Relaxed surfaces of CuTe (R3m)

Miller indices refer to the conventional cell with roughly a = 3.9 Å, c = 32.1 Å. A slab's termination, or an adsorbate's site, needn't be the most stable one. Unless it was free, the lattice is the bulk crystal's, which may come from another functional.

A (0001) slab (3 Cu and 3 Te atoms), relaxed in RPBE with the first 2 atoms held:
6
Lattice="3.9359 0 0 -1.968 3.4086 0 0 0 21.8123" pbc="T T F"
Cu 0 0 9.751
Te 0 2.272 11
Te 0 0 7.079
Cu 0 2.272 8.333
Cu 0 2.272 13.669
Te 1.968 1.136 14.888

A (0001) slab (3 Cu and 3 Te atoms), relaxed in RPBE with the first 3 atoms held:
6
Lattice="3.9359 0 0 -1.968 3.4086 0 0 0 21.8123" pbc="T T F"
Te 1.968 1.136 5.674
Cu 0 2.272 6.893
Te 0 2.272 9.562
Cu 0 0 10.865
Cu 0 2.272 12.248
Te 0 0 13.51

A (0001) slab with CO added as an adsorbate (1 C, 9 Cu, 1 O and 9 Te atoms), relaxed in RPBE with the first 9 atoms held:
20
Lattice="0 6.8172 0 -5.9039 3.4086 0 0 0 21.8123" pbc="T T F"
Te -1.968 1.136 5.674
Te -3.936 4.545 5.674
Te 0 4.545 5.674
Cu -3.936 2.272 6.893
Cu 0 2.272 6.893
Cu -1.968 5.681 6.893
Te -3.936 2.272 9.562
Te 0 2.272 9.562
Te -1.968 5.681 9.562
Cu 0 0 10.861
Cu -1.968 3.409 10.861
Cu -3.936 6.817 10.861
Cu -3.936 2.272 12.244
Cu 0 2.273 12.243
Cu -1.968 5.681 12.244
Te 0 0 13.504
Te -1.968 3.409 13.504
Te -3.936 6.817 13.504
C 0 6.636 18.183
O 0 0.815 18.738

A (0001) slab with CO added as an adsorbate (1 C, 9 Cu, 1 O and 9 Te atoms), relaxed in RPBE with the first 12 atoms held:
20
Lattice="0 6.8172 0 -5.9039 3.4086 0 0 0 21.8123" pbc="T T F"
Te 0 0 5.829
Te -1.968 3.409 5.829
Te -3.936 6.817 5.829
Cu -3.936 2.272 7.083
Cu 0 2.272 7.083
Cu -1.968 5.681 7.083
Cu 0 0 8.501
Cu -1.968 3.409 8.501
Cu -3.936 6.817 8.501
Te -3.936 2.272 9.75
Te 0 2.272 9.75
Te -1.968 5.681 9.75
Cu 0 1.667 12.501
Cu -1.443 5.984 12.501
Cu -4.461 9.392 12.501
Te -2.366 1.366 13.619
Te 0 4.086 13.62
Te -3.538 4.774 13.619
C -0.107 0.966 17.791
O -0.164 1.969 18.329

A (0001) slab with CO added as an adsorbate (1 C, 9 Cu, 1 O and 9 Te atoms), relaxed in RPBE with the first 12 atoms held:
20
Lattice="0 6.8172 0 -5.9039 3.4086 0 0 0 21.8123" pbc="T T F"
Te 0 0 5.829
Te -1.968 3.409 5.829
Te -3.936 6.817 5.829
Cu -3.936 2.272 7.083
Cu 0 2.272 7.083
Cu -1.968 5.681 7.083
Cu 0 0 8.501
Cu -1.968 3.409 8.501
Cu -3.936 6.817 8.501
Te -3.936 2.272 9.75
Te 0 2.272 9.75
Te -1.968 5.681 9.75
Cu -0.118 2.146 12.378
Cu -1.925 5.838 12.379
Te -0.567 4.183 13.877
Te -3.912 5.206 13.879
Te -2.099 8.023 13.868
Cu -4.26 9.268 14.468
C -4.952 9.662 16.163
O -5.317 9.864 17.231

A (0001) slab with CO added as an adsorbate (1 C, 9 Cu, 1 O and 9 Te atoms), relaxed in RPBE with the first 12 atoms held:
20
Lattice="0 6.8172 0 -5.9039 3.4086 0 0 0 21.8123" pbc="T T F"
Te 0 0 5.829
Te -1.968 3.409 5.829
Te -3.936 6.817 5.829
Cu -3.936 2.272 7.083
Cu 0 2.272 7.083
Cu -1.968 5.681 7.083
Cu 0 0 8.501
Cu -1.968 3.409 8.501
Cu -3.936 6.817 8.501
Te -3.936 2.272 9.75
Te 0 2.272 9.75
Te -1.968 5.681 9.75
Cu -1.885 5.694 12.344
Cu -3.91 9.025 12.343
Te -3.506 4.304 13.927
Te -2.571 7.595 14.021
Te -5.89 8.66 14.025
Cu -1.515 3.146 15.001
C -0.571 2.632 16.524
O -5.891 5.75 17.469

A (0001) slab (9 Cu and 9 Te atoms), relaxed in RPBE with the first 12 atoms held:
18
Lattice="0 6.8172 0 -5.9039 3.4086 0 0 0 21.8123" pbc="T T F"
Te 0 0 5.829
Te -1.968 3.409 5.829
Te -3.936 6.817 5.829
Cu -3.936 2.272 7.083
Cu 0 2.272 7.083
Cu -1.968 5.681 7.083
Cu 0 0 8.501
Cu -1.968 3.409 8.501
Cu -3.936 6.817 8.501
Te -3.936 2.272 9.75
Te 0 2.272 9.75
Te -1.968 5.681 9.75
Cu 0 1.667 12.501
Cu -1.443 5.984 12.501
Cu -4.461 9.392 12.501
Te -2.366 1.366 13.619
Te 0 4.086 13.62
Te -3.538 4.774 13.619

A (0001) slab with CO2H added as an adsorbate (1 C, 9 Cu, 1 H, 2 O and 9 Te atoms), relaxed in RPBE with the first 12 atoms held:
22
Lattice="0 6.8172 0 -5.9039 3.4086 0 0 0 21.8123" pbc="T T F"
Te 0 0 5.829
Te -1.968 3.409 5.829
Te -3.936 6.817 5.829
Cu -3.936 2.272 7.083
Cu 0 2.272 7.083
Cu -1.968 5.681 7.083
Cu 0 0 8.501
Cu -1.968 3.409 8.501
Cu -3.936 6.817 8.501
Te -3.936 2.272 9.75
Te 0 2.272 9.75
Te -1.968 5.681 9.75
Cu -4.09 2.367 12.387
Cu -2.037 5.51 12.383
Cu -5.687 5.761 12.39
Te -1.936 1.157 13.135
Te -0.036 4.556 13.647
Te -3.934 4.513 13.74
H -0.853 2.634 15.444
C -2.039 7.927 15.439
O -2.718 7.103 15.981
O -1.324 2.044 16.078

A (0001) slab with CO2H added as an adsorbate (1 C, 9 Cu, 1 H, 2 O and 9 Te atoms), relaxed in RPBE with the first 9 atoms held:
22
Lattice="0 6.8172 0 -5.9039 3.4086 0 0 0 21.8123" pbc="T T F"
Te -1.968 1.136 5.674
Te -3.936 4.545 5.674
Te 0 4.545 5.674
Cu -3.936 2.272 6.893
Cu 0 2.272 6.893
Cu -1.968 5.681 6.893
Te -3.936 2.272 9.562
Te 0 2.272 9.562
Te -1.968 5.681 9.562
Cu -1.968 3.41 10.672
Cu -3.932 6.814 10.874
Cu -0.001 6.816 10.864
Cu -5.859 5.663 12.242
Cu -1.964 5.71 12.243
Cu -3.983 9.05 12.247
Te -1.978 3.399 13.385
Te -5.898 3.409 13.524
Te -3.931 6.807 13.53
H -1.118 5.188 15.534
C -1.978 3.482 15.742
O -1.431 4.589 16.251
O -2.436 2.573 16.365
